Relaxed structures from a DFT study of Mg on Ga's site at the coherent twin boundary on (111) in GaAs (F-43m); a rotation twin

They can include metastable forms, forms that only their symmetry keeps from distorting, and reference structures, such as a clean host or a free molecule. Many lattices were held, and may come from another functional. Learned potentials proposed many of the starting structures, and made any amorphous part.

A periodic cell with the fault and a point defect at one site (120 As, 119 Ga and 1 Mg atoms, charge -1), relaxed in r2SCAN:
240
Lattice="12.0318 -6.9465 0 0 13.8931 0 0 0 32.7749" pbc="T T T"
Ga 0.002 0.001 0.001
Ga 4.011 0.001 0.002
Ga 2.006 3.472 0.002
As 6.01 -3.47 2.442
As 10.011 -3.464 2.415
As 0.009 0.005 2.449
As 4.002 0.005 2.449
As 8.015 0.004 2.441
As 2.005 3.463 2.45
As 6.032 3.483 2.415
As 10.033 3.478 2.441
As 0 6.94 2.442
As 4.01 6.939 2.441
As 8.028 6.95 2.441
As 2.005 10.401 2.415
Ga 8.017 -4.625 3.258
Ga 12.002 -4.614 3.269
Ga 6.006 -1.152 3.268
Ga 10.019 -1.157 3.258
Ga 4.041 2.333 3.269
Ga 8.026 2.322 3.258
Ga 2.005 5.777 3.269
Ga 6.024 5.79 3.258
Ga 10.037 5.795 3.268
Ga 0.003 9.255 3.258
Ga 4.008 9.255 3.258
Ga 2.006 12.701 3.269
As 11.971 -4.596 5.687
As 6.001 -1.149 5.721
As 10.007 -1.141 5.711
As 8.046 2.325 5.711
As 12.028 2.29 5.711
As 4.071 2.351 5.686
As 2.005 5.772 5.721
As 6.036 5.806 5.711
As 10.042 5.797 5.721
As 4.015 9.237 5.711
As 7.996 9.272 5.711
As 2.005 12.666 5.686
Ga 10.015 -5.756 6.512
Ga 8.008 -2.307 6.526
Ga 11.999 -2.322 6.513
Ga 6.027 1.191 6.512
Ga 10.027 1.158 6.531
Ga 4.045 4.625 6.512
Ga 8.035 4.639 6.526
Ga 2.006 8.088 6.526
Ga 6.016 8.105 6.531
Ga 0.023 11.552 6.513
Ga 3.989 11.552 6.512
Mg 2.005 1.158 6.553
As 10.034 -5.781 8.996
As 8.02 -2.315 9.001
As 12.029 -2.327 8.997
As 6.007 1.165 8.996
As 10.026 1.157 9.005
As 4.013 4.62 8.996
As 8.021 4.631 9.001
As 2.005 8.103 9.001
As 6.015 8.104 9.005
As 0.01 11.58 8.997
As 3.999 11.581 8.996
As 2.005 1.157 9.099
Ga 8.027 -4.634 9.815
Ga 6.009 -1.155 9.806
Ga 10.032 -1.163 9.816
Ga 8.013 2.312 9.815
Ga 2.004 5.782 9.805
Ga 6.009 5.784 9.816
Ga 10.031 5.792 9.805
Ga 0 9.269 9.815
Ga 4.009 9.269 9.816
Ga 2.004 -1.143 9.854
Ga 0.012 2.307 9.855
Ga 3.997 2.307 9.854
As 8.021 -4.628 12.277
As 12.017 -4.623 12.309
As 6.013 -1.156 12.27
As 10.024 -1.158 12.278
As 4.025 2.324 12.308
As 8.022 2.319 12.278
As 2.005 5.785 12.27
As 6.019 5.788 12.278
As 10.03 5.791 12.27
As 0.002 9.26 12.278
As 4.01 9.26 12.278
As 2.006 12.717 12.308
Ga 6.014 -3.472 13.09
Ga 10.017 -3.468 13.111
Ga 0 0 13.098
Ga 4.01 0 13.098
Ga 8.018 0.001 13.089
Ga 2.005 3.473 13.098
Ga 6.024 3.477 13.111
Ga 10.029 3.475 13.088
Ga 0 6.944 13.089
Ga 4.01 6.943 13.089
Ga 8.024 6.947 13.089
Ga 2.006 10.409 13.111
As 6.015 -3.473 15.552
As 10.02 -3.47 15.568
As 4.013 -0.001 15.559
As 8.02 0.001 15.551
As 2.005 3.475 15.559
As 6.022 3.477 15.567
As 10.028 3.474 15.551
As 0.001 6.945 15.552
As 4.011 6.945 15.551
As 8.023 6.947 15.551
As 12.03 6.945 15.559
As 2.006 10.412 15.567
Ga 10.025 -5.789 16.374
Ga 8.016 -2.312 16.376
Ga 2.005 1.157 16.371
Ga 6.017 1.158 16.374
Ga 10.027 1.158 16.367
Ga -0.001 4.632 16.374
Ga 4.011 4.632 16.374
Ga 8.026 4.633 16.376
Ga 2.006 8.097 16.376
Ga 6.016 8.104 16.367
Ga -0.001 11.576 16.373
Ga 4.011 11.576 16.374
As 10.025 -5.789 18.832
As 4.011 -2.316 18.832
As 8.019 -2.314 18.833
As 2.006 1.158 18.829
As 6.017 1.157 18.832
As 10.027 1.158 18.827
As 0 4.631 18.832
As 4.011 4.632 18.832
As 8.024 4.633 18.833
As 2.006 8.101 18.833
As 6.016 8.104 18.827
As -0.001 11.576 18.831
Ga 8.02 -4.631 19.647
Ga 2.005 -1.158 19.647
Ga 10.026 -1.157 19.647
Ga -0.001 2.315 19.647
Ga 4.011 2.315 19.647
Ga 8.022 2.316 19.647
Ga 6.016 5.789 19.648
Ga 0 9.26 19.647
Ga 4.011 9.261 19.648
Ga 6.014 -1.158 19.652
Ga 2.005 5.787 19.651
Ga 10.028 5.789 19.651
As 8.021 -4.631 22.102
As 2.005 -1.158 22.101
As 6.015 -1.158 22.105
As 10.026 -1.158 22.102
As 0 2.315 22.101
As 4.011 2.316 22.102
As 8.021 2.316 22.102
As 2.005 5.788 22.105
As 6.016 5.789 22.103
As 10.027 5.789 22.105
As 0 9.261 22.102
As 4.011 9.261 22.103
Ga 6.015 -3.474 22.929
Ga 10.026 -3.474 22.927
Ga 0.001 0 22.927
Ga 4.009 0 22.927
Ga 8.021 0 22.928
Ga 2.005 3.471 22.927
Ga 6.016 3.473 22.928
Ga 10.027 3.472 22.928
Ga -0.001 6.946 22.928
Ga 4.011 6.946 22.928
Ga 8.021 6.947 22.928
Ga 2.005 10.419 22.927
As 6.017 -3.474 25.395
As 10.027 -3.473 25.395
As 0.002 0.001 25.393
As 4.01 0.001 25.393
As 8.022 0 25.395
As 2.006 3.472 25.393
As 6.017 3.473 25.396
As 10.027 3.473 25.395
As 0 6.947 25.395
As 4.012 6.947 25.395
As 8.022 6.947 25.395
As 2.006 10.42 25.395
Ga 8.022 -4.631 26.218
Ga 2.006 -1.157 26.218
Ga 6.015 -1.157 26.214
Ga 10.028 -1.157 26.218
Ga 0.001 2.316 26.218
Ga 4.011 2.315 26.218
Ga 8.022 2.316 26.219
Ga 2.006 5.787 26.215
Ga 6.017 5.789 26.219
Ga 10.029 5.79 26.214
Ga 0.001 9.262 26.218
Ga 4.012 9.262 26.219
As 8.022 -4.631 28.669
As 2.006 -1.157 28.668
As 6.014 -1.157 28.663
As 10.027 -1.157 28.669
As 0.002 2.316 28.668
As 4.011 2.315 28.669
As 8.022 2.315 28.669
As 2.006 5.786 28.664
As 6.017 5.789 28.669
As 10.029 5.79 28.663
As 0.001 9.263 28.669
As 4.011 9.262 28.669
Ga 10.029 -5.789 29.49
Ga 4.012 -2.314 29.49
Ga 8.018 -2.313 29.485
Ga 2.006 1.158 29.495
Ga 6.016 1.157 29.49
Ga 10.028 1.158 29.492
Ga 0.002 4.631 29.49
Ga 4.011 4.631 29.49
Ga 8.026 4.634 29.485
Ga 2.006 8.1 29.485
Ga 6.017 8.105 29.492
Ga 0.001 11.579 29.49
As 10.03 -5.788 31.94
As 4.01 -2.314 31.94
As 8.013 -2.31 31.933
As 2.006 1.158 31.946
As 6.014 1.158 31.94
As 10.027 1.158 31.944
As 0.001 4.63 31.94
As 4.01 4.628 31.94
As 8.03 4.636 31.933
As 2.006 8.095 31.933
As 6.016 8.104 31.944
As 0.003 11.58 31.94
Ga 10.017 -3.467 32.749
Ga 6.027 3.479 32.749
Ga 2.007 10.408 32.749
Ga 6.013 -3.471 32.765
Ga 8.018 0.003 32.765
Ga 10.032 3.476 32.764
Ga 0 6.943 32.765
Ga 4.012 6.942 32.765
Ga 8.026 6.95 32.765

A periodic cell with the fault and a point defect at one site (120 As, 119 Ga and 1 Mg atoms, charge -1), relaxed in r2SCAN:
240
Lattice="12.0318 -6.9465 0 0 13.8931 0 0 0 32.7749" pbc="T T T"
As 10.023 -3.47 2.435
As 0.002 0.001 2.441
As 4.011 0.004 2.445
As 8.02 0.001 2.44
As 12.027 0.001 2.435
As 2.009 3.471 2.445
As 6.012 3.471 2.446
As 10.03 3.476 2.435
As 4.011 6.945 2.44
As 8.026 6.948 2.435
As 2.006 10.415 2.435
As 6.015 10.415 2.435
Ga 8.021 -4.631 3.26
Ga 12.028 -4.626 3.258
Ga 6.014 -1.164 3.258
Ga 10.025 -1.157 3.264
Ga 4.011 2.316 3.297
Ga 8.026 2.32 3.258
Ga 2 5.791 3.258
Ga 6.023 5.79 3.258
Ga 10.029 5.79 3.264
Ga 0.001 9.262 3.26
Ga 4.011 9.26 3.264
Ga 2.008 12.729 3.258
As 8.022 -4.631 5.708
As 12.025 -4.627 5.701
As 6.016 -1.165 5.702
As 10.026 -1.158 5.714
As 4.01 2.316 5.743
As 8.029 2.318 5.701
As 1.998 5.793 5.701
As 6.023 5.793 5.702
As 10.027 5.788 5.714
As 0 9.262 5.709
As 4.011 9.263 5.714
As 2.005 12.728 5.701
Ga 10.026 -5.788 6.539
Ga 4.011 -2.314 6.544
Ga 8.021 -2.318 6.54
Ga 1.979 1.143 6.546
Ga 6.042 1.143 6.546
Ga 10.029 1.159 6.54
Ga 0.002 4.631 6.544
Ga 8.02 4.63 6.544
Ga 4.011 4.662 6.546
Ga 2.004 8.105 6.54
Ga 6.019 8.105 6.54
Ga 0.001 11.575 6.54
As 4.01 -2.298 9.01
As 8.04 -2.334 9.006
As 1.933 1.116 8.975
As 6.087 1.116 8.975
As 10.053 1.149 9.006
As 0.015 4.622 9.01
As 8.005 4.622 9.01
As 12.011 4.612 9.006
As 4.011 4.714 8.975
As 1.999 8.131 9.006
As 6.023 8.131 9.006
As 10 8.096 9.006
Ga 12.018 -4.661 9.804
Ga 8.021 -4.631 9.825
Ga 6.047 -1.155 9.804
Ga 10.04 -1.167 9.815
Mg 4.01 2.315 9.808
Ga 8.034 2.285 9.804
Ga 2.024 5.815 9.804
Ga 5.996 5.815 9.804
Ga 10.011 5.78 9.815
Ga -0.001 9.261 9.825
Ga 4.011 9.278 9.815
Ga 1.972 12.738 9.804
As 8.021 -4.632 12.283
As 2.013 -1.152 12.272
As 6.009 -1.152 12.272
As 10.029 -1.16 12.275
As 0.009 2.317 12.272
As 8.012 2.318 12.272
As 2.007 5.779 12.272
As 6.014 5.779 12.272
As 10.024 5.787 12.275
As 0 9.262 12.283
As 4.011 9.264 12.275
As 4.011 2.316 12.351
Ga 6.015 -3.464 13.087
Ga 10.035 -3.479 13.087
Ga 0.003 0.001 13.082
Ga 4.01 0.02 13.12
Ga 8.018 0.001 13.083
Ga 2.023 3.462 13.12
Ga 5.999 3.463 13.12
Ga 10.018 3.468 13.088
Ga 0.007 6.94 13.087
Ga 4.01 6.942 13.083
Ga 8.013 6.94 13.088
Ga 2.006 10.429 13.088
As 0.002 0 15.547
As 8.02 0 15.548
As 4.01 6.945 15.548
As 10.027 -3.473 15.551
As 4.011 -0.017 15.577
As 12.03 -0.002 15.551
As 1.991 3.481 15.577
As 6.03 3.481 15.577
As 10.027 3.475 15.552
As 8.023 6.944 15.552
As 2.007 10.419 15.552
As 6.014 10.418 15.551
Ga 10.028 -5.789 16.364
Ga 8.019 -2.316 16.364
Ga 12.023 -2.312 16.384
Ga 2.006 1.158 16.371
Ga 6.015 1.157 16.371
Ga 10.025 1.158 16.364
Ga 4.01 4.63 16.371
Ga 8.029 4.634 16.384
Ga 2.004 8.102 16.364
Ga 6.016 8.102 16.364
Ga 0.001 11.578 16.364
Ga 4.011 11.567 16.384
As 10.027 -5.789 18.826
As 8.021 -2.316 18.826
As 12.026 -2.313 18.84
As 2.004 1.157 18.832
As 6.017 1.156 18.832
As 10.026 1.158 18.826
As 4.01 4.632 18.832
As 8.027 4.634 18.841
As 2.005 8.103 18.827
As 6.015 8.103 18.826
As 0.001 11.578 18.827
As 4.01 11.571 18.841
Ga 8.021 -4.632 19.642
Ga 12.03 -4.632 19.647
Ga 6.017 -1.16 19.647
Ga 10.022 -1.156 19.65
Ga 4.011 2.315 19.645
Ga 8.022 2.315 19.647
Ga 2.004 5.79 19.647
Ga 6.016 5.789 19.647
Ga 10.031 5.791 19.65
Ga 0 9.262 19.642
Ga 4.01 9.256 19.65
Ga 2.004 12.734 19.647
As 8.021 -4.631 22.1
As 2.004 -1.158 22.104
As 6.016 -1.158 22.104
As 10.024 -1.157 22.105
As -0.001 2.315 22.104
As 4.01 2.316 22.102
As 8.021 2.315 22.104
As 2.005 5.789 22.104
As 6.016 5.789 22.104
As 10.029 5.79 22.106
As 0 9.262 22.1
As 4.01 9.259 22.106
Ga 6.016 -3.474 22.926
Ga 10.025 -3.474 22.926
Ga 0 0 22.93
Ga 4.01 0 22.926
Ga 8.019 0 22.929
Ga 12.03 0 22.926
Ga 2.005 3.473 22.926
Ga 6.015 3.473 22.926
Ga 10.027 3.473 22.926
Ga 4.01 6.945 22.929
Ga 8.021 6.947 22.926
Ga 2.005 10.419 22.926
As 6.016 -3.473 25.396
As 10.026 -3.473 25.395
As 0 0.001 25.398
As 4.011 0.001 25.395
As 8.021 0.001 25.398
As 2.006 3.474 25.396
As 6.016 3.473 25.396
As 10.027 3.474 25.396
As 0 6.947 25.396
As 4.011 6.947 25.398
As 8.021 6.947 25.395
As 2.005 10.421 25.396
Ga 8.021 -4.63 26.217
Ga 2.006 -1.157 26.217
Ga 6.016 -1.157 26.217
Ga 10.027 -1.157 26.217
Ga 0.001 2.317 26.217
Ga 4.011 2.316 26.218
Ga 8.021 2.317 26.217
Ga 2.005 5.789 26.217
Ga 6.016 5.789 26.217
Ga 10.026 5.789 26.217
Ga 0 9.263 26.217
Ga 4.011 9.263 26.217
As 8.021 -4.631 28.668
As 2.006 -1.157 28.669
As 6.015 -1.157 28.669
As 10.027 -1.158 28.669
As 0.001 2.316 28.669
As 4.011 2.315 28.67
As 8.021 2.316 28.669
As 2.006 5.788 28.669
As 6.016 5.788 28.669
As 10.026 5.789 28.669
As 0 9.262 28.669
As 4.011 9.263 28.669
Ga 10.028 -5.788 29.488
Ga 4.011 -2.314 29.49
Ga 8.021 -2.315 29.488
Ga 2.006 1.158 29.491
Ga 6.016 1.158 29.491
Ga 10.027 1.158 29.488
Ga 0.001 4.631 29.491
Ga 4.011 4.631 29.491
Ga 8.021 4.631 29.491
Ga 2.006 8.104 29.488
Ga 6.016 8.104 29.488
Ga 0.001 11.579 29.488
As 10.028 -5.788 31.939
As 4.011 -2.314 31.943
As 8.02 -2.315 31.939
As 2.006 1.158 31.943
As 6.016 1.158 31.943
As 10.026 1.159 31.94
As 0.002 4.63 31.943
As 4.011 4.631 31.943
As 8.02 4.63 31.943
As 2.006 8.102 31.94
As 6.016 8.103 31.939
As 0.002 11.578 31.94
Ga 10.025 -3.471 32.761
Ga 0.001 0 32.765
Ga 4.011 0.002 32.769
Ga 8.022 0 32.765
Ga 12.03 0.001 32.761
Ga 2.008 3.473 32.769
Ga 6.015 3.473 32.77
Ga 10.029 3.475 32.761
Ga 4.011 6.947 32.765
Ga 8.024 6.947 32.76
Ga 2.007 10.418 32.761
Ga 6.016 10.418 32.761

A periodic cell with the fault and a point defect at one site (120 As, 119 Ga and 1 Mg atoms, charge -1), relaxed in r2SCAN:
240
Lattice="12.0318 -6.9465 0 0 13.8931 0 0 0 32.7749" pbc="T T T"
As 10.003 -3.464 2.439
As 4.01 -0.074 2.41
As 0.014 0.008 2.446
As 8.007 0.008 2.446
As 12.013 0.015 2.439
As 1.941 3.509 2.41
As 6.079 3.509 2.411
As 10.05 3.482 2.439
As 4.011 6.93 2.446
As 8.041 6.962 2.439
As 2.001 10.394 2.439
As 6.02 10.395 2.439
Ga 12.021 -4.601 3.235
Ga 5.996 -1.182 3.234
Ga 10.013 -1.149 3.25
Ga 8.032 2.345 3.235
Ga 1.975 5.783 3.235
Ga 6.048 5.783 3.235
Ga 4.011 9.245 3.25
Ga 2.025 12.71 3.235
Ga 8.021 -4.631 3.251
Mg 4.01 2.315 3.253
Ga 10.041 5.797 3.25
Ga 0 9.261 3.251
As 8.021 -4.631 5.71
As 10.025 -1.156 5.71
As 2.008 -1.149 5.704
As 6.013 -1.148 5.704
As 0.009 2.314 5.704
As 8.011 2.313 5.705
As 2.012 5.782 5.704
As 6.009 5.781 5.705
As 10.028 5.79 5.711
As 0 9.262 5.71
As 4.011 9.26 5.71
As 4.01 2.315 5.788
Ga 10.035 -5.782 6.524
Ga 4.011 -2.311 6.524
Ga 8.013 -2.311 6.524
Ga 10.018 1.164 6.524
Ga 0.005 4.629 6.524
Ga 8.017 4.629 6.525
Ga 2.005 8.094 6.524
Ga 6.017 8.094 6.524
Ga 0.01 11.582 6.524
Ga 2.022 1.167 6.561
Ga 5.999 1.168 6.561
Ga 4.011 4.611 6.561
As 10.026 -5.788 9.002
As 4.011 -2.314 9.003
As 8.022 -2.316 9.002
As 1.993 1.15 9.031
As 6.028 1.15 9.031
As 10.026 1.158 9.002
As 0.002 4.63 9.003
As 4.01 4.645 9.031
As 8.019 4.63 9.004
As 2.005 8.105 9.002
As 6.016 8.104 9.002
As -0.001 11.577 9.002
Ga 8.02 -4.631 9.819
Ga 12.025 -4.63 9.831
Ga 6.018 -1.164 9.832
Ga 10.028 -1.158 9.819
Ga 4.01 2.315 9.819
Ga 8.026 2.316 9.832
Ga 2.001 5.793 9.832
Ga 6.019 5.793 9.832
Ga 10.025 5.788 9.819
Ga -0.001 9.262 9.819
Ga 4.01 9.263 9.819
Ga 2.002 12.729 9.832
As 8.021 -4.631 12.279
As 12.028 -4.628 12.288
As 6.016 -1.162 12.288
As 10.026 -1.157 12.279
As 4.011 2.316 12.28
As 8.025 2.318 12.289
As 2.002 5.791 12.288
As 6.02 5.791 12.289
As 10.028 5.789 12.279
As 0 9.262 12.279
As 4.011 9.261 12.279
As 2.006 12.731 12.288
Ga 10.023 -3.471 13.1
Ga 0 0 13.098
Ga 4.01 0.001 13.098
Ga 8.021 0 13.098
Ga 12.029 0.002 13.1
Ga 2.006 3.473 13.098
Ga 6.015 3.473 13.099
Ga 10.029 3.475 13.1
Ga 4.01 6.947 13.098
Ga 8.024 6.948 13.1
Ga 2.005 10.416 13.1
Ga 6.016 10.416 13.1
As 6.016 -3.475 15.558
As 10.025 -3.472 15.558
As 0 0 15.556
As 4.011 0 15.557
As 8.021 0 15.557
As 12.03 0.001 15.558
As 2.005 3.474 15.556
As 6.016 3.474 15.557
As 10.028 3.474 15.558
As 4.011 6.947 15.557
As 8.023 6.948 15.558
As 2.005 10.418 15.558
Ga 10.027 -5.788 16.375
Ga 4.01 -2.316 16.374
Ga 8.02 -2.315 16.376
Ga 2.005 1.158 16.374
Ga 6.016 1.158 16.374
Ga 10.026 1.158 16.376
Ga -0.001 4.631 16.373
Ga 4.01 4.631 16.374
Ga 8.022 4.631 16.374
Ga 2.005 8.103 16.375
Ga 6.016 8.104 16.376
Ga 0.001 11.578 16.375
As 10.027 -5.788 18.831
As 4.01 -2.316 18.83
As 8.021 -2.315 18.832
As 2.005 1.158 18.83
As 6.016 1.158 18.831
As 10.026 1.158 18.832
As -0.001 4.631 18.829
As 4.01 4.631 18.83
As 8.022 4.632 18.83
As 2.005 8.104 18.831
As 6.016 8.104 18.832
As 0 11.578 18.831
Ga 8.021 -4.631 19.649
Ga 2.006 -1.158 19.649
Ga 6.015 -1.158 19.649
Ga 10.026 -1.158 19.65
Ga 0 2.316 19.649
Ga 4.01 2.316 19.649
Ga 8.02 2.317 19.649
Ga 2.004 5.788 19.649
Ga 6.016 5.788 19.649
Ga 10.026 5.789 19.65
Ga 0 9.262 19.65
Ga 4.01 9.262 19.65
As 8.021 -4.631 22.102
As 2.006 -1.158 22.101
As 6.015 -1.158 22.102
As 10.027 -1.158 22.102
As 0 2.317 22.101
As 4.011 2.316 22.102
As 8.021 2.317 22.102
As 2.005 5.788 22.101
As 6.017 5.788 22.101
As 10.027 5.789 22.102
As 0 9.262 22.102
As 4.011 9.262 22.102
Ga 6.016 -3.473 22.929
Ga 10.026 -3.474 22.929
Ga 0.001 0.001 22.925
Ga 4.01 0 22.929
Ga 8.02 0.001 22.925
Ga 2.005 3.473 22.929
Ga 6.015 3.473 22.93
Ga 10.026 3.473 22.929
Ga 0 6.947 22.929
Ga 4.01 6.945 22.925
Ga 8.021 6.947 22.929
Ga 2.005 10.42 22.929
As 6.017 -3.473 25.395
As 10.027 -3.473 25.394
As 0.003 0.002 25.388
As 4.011 0.001 25.394
As 8.019 0.002 25.389
As 2.007 3.473 25.394
As 6.016 3.473 25.395
As 10.027 3.473 25.394
As 0.001 6.947 25.394
As 4.011 6.944 25.388
As 8.022 6.947 25.394
As 2.006 10.42 25.394
Ga 8.022 -4.63 26.219
Ga 2.006 -1.156 26.218
Ga 6.017 -1.156 26.218
Ga 10.023 -1.155 26.212
Ga 0.002 2.315 26.218
Ga 4.011 2.316 26.223
Ga 8.021 2.315 26.218
Ga 2.007 5.789 26.218
Ga 6.016 5.789 26.218
Ga 10.032 5.792 26.212
Ga 0.001 9.262 26.219
Ga 4.012 9.257 26.212
As 8.022 -4.631 28.669
As 2.008 -1.156 28.666
As 6.015 -1.156 28.666
As 10.018 -1.152 28.658
As 0.003 2.316 28.666
As 4.011 2.315 28.672
As 8.02 2.316 28.666
As 2.006 5.786 28.666
As 6.016 5.786 28.666
As 10.036 5.794 28.658
As 0.001 9.262 28.669
As 4.011 9.251 28.658
Ga 10.031 -5.786 29.49
Ga 8.018 -2.314 29.49
Ga 12.021 -2.309 29.474
Ga 2.007 1.158 29.501
Ga 6.016 1.158 29.502
Ga 10.024 1.161 29.49
Ga 4.012 4.63 29.501
Ga 8.033 4.638 29.473
Ga 2.005 8.1 29.49
Ga 6.018 8.1 29.49
Ga 0.005 11.579 29.49
Ga 4.012 11.565 29.473
As 10.032 -5.785 31.941
As 8.016 -2.313 31.941
As 12.016 -2.306 31.914
As 2.014 1.162 31.949
As 6.008 1.161 31.949
As 10.022 1.161 31.942
As 4.011 4.621 31.949
As 8.038 4.64 31.914
As 2.006 8.097 31.941
As 6.017 8.098 31.942
As 0.006 11.581 31.941
As 4.011 11.558 31.914
Ga 10.023 -3.467 32.759
Ga 0.009 0.005 32.768
Ga 4.011 -0.036 32.767
Ga 8.013 0.005 32.768
Ga 12.026 0 32.76
Ga 1.975 3.491 32.766
Ga 6.047 3.49 32.767
Ga 10.031 3.48 32.759
Ga 4.012 6.936 32.767
Ga 8.029 6.947 32.759
Ga 2.009 10.413 32.759
Ga 6.014 10.414 32.76
